Relaxed structures from a DFT study of the reaction MoO2Br2* → MoOBr2* + O* on Mo(110) precovered with 10.7 O per nm²

They can include metastable forms and reference structures, such as a clean host or a free molecule. Learned potentials proposed many of the starting structures, and made any amorphous part.

A slab (Mo64O12), relaxed in rev-vdW-DF2 with the first 32 atoms held:
76
Lattice="10.9074 0 0 -3.6358 10.2836 0 0 0 22.5" pbc="T T F"
Mo 0 0 6
Mo 2.727 0 6
Mo 5.454 0 6
Mo 8.181 0 6
Mo -0.909 2.571 6
Mo 1.818 2.571 6
Mo 4.545 2.571 6
Mo 7.272 2.571 6
Mo -1.818 5.142 6
Mo 0.909 5.142 6
Mo 3.636 5.142 6
Mo 6.363 5.142 6
Mo -2.727 7.713 6
Mo 0 7.713 6
Mo 2.727 7.713 6
Mo 5.454 7.713 6
Mo 0.909 1.286 8.226
Mo 3.636 1.286 8.226
Mo 6.363 1.286 8.226
Mo 9.09 1.286 8.226
Mo 0 3.856 8.226
Mo 2.727 3.856 8.226
Mo 5.454 3.856 8.226
Mo 8.181 3.856 8.226
Mo -0.909 6.427 8.226
Mo 1.818 6.427 8.226
Mo 4.545 6.427 8.226
Mo 7.272 6.427 8.226
Mo -1.818 8.998 8.226
Mo 0.909 8.998 8.226
Mo 3.636 8.998 8.226
Mo 6.363 8.998 8.226
Mo 6.319 5.12 10.437
Mo 2.716 7.726 10.413
Mo 5.424 7.735 10.45
Mo 2.71 0.026 10.463
Mo 5.443 0.009 10.461
Mo -0.903 2.58 10.484
Mo 1.809 2.597 10.477
Mo 4.524 2.578 10.471
Mo 7.259 2.57 10.479
Mo 0.872 5.181 10.473
Mo 3.598 5.172 10.483
Mo 9.054 5.172 10.491
Mo 8.121 7.741 10.455
Mo -0.027 7.758 10.462
Mo 4.549 10.28 10.454
Mo 7.268 10.27 10.535
Mo 6.889 6.307 12.627
Mo -1.152 6.531 12.616
Mo 1.61 6.477 12.642
Mo 1.016 9.03 12.59
Mo 3.7 9.043 12.603
Mo 0.923 1.42 12.748
Mo 3.684 1.355 12.741
Mo 6.376 1.383 12.671
Mo 9.11 1.368 12.681
Mo -0.128 3.941 12.739
Mo 2.59 3.905 12.736
Mo 5.298 3.878 12.725
Mo 8.088 3.882 12.746
Mo 4.339 6.471 12.68
Mo -1.649 9.177 12.733
Mo 6.608 8.866 12.932
O 8.144 7.613 13.632
O 5.133 9.879 13.756
O 5.089 2.233 13.939
O 7.755 2.21 13.895
O -0.423 2.309 13.926
O 2.351 2.298 13.941
O 6.715 4.772 13.923
O -1.468 4.947 13.862
O 3.993 4.93 13.887
O 1.265 4.951 13.888
O -0.181 9.934 13.909
O -2.981 10.085 13.94
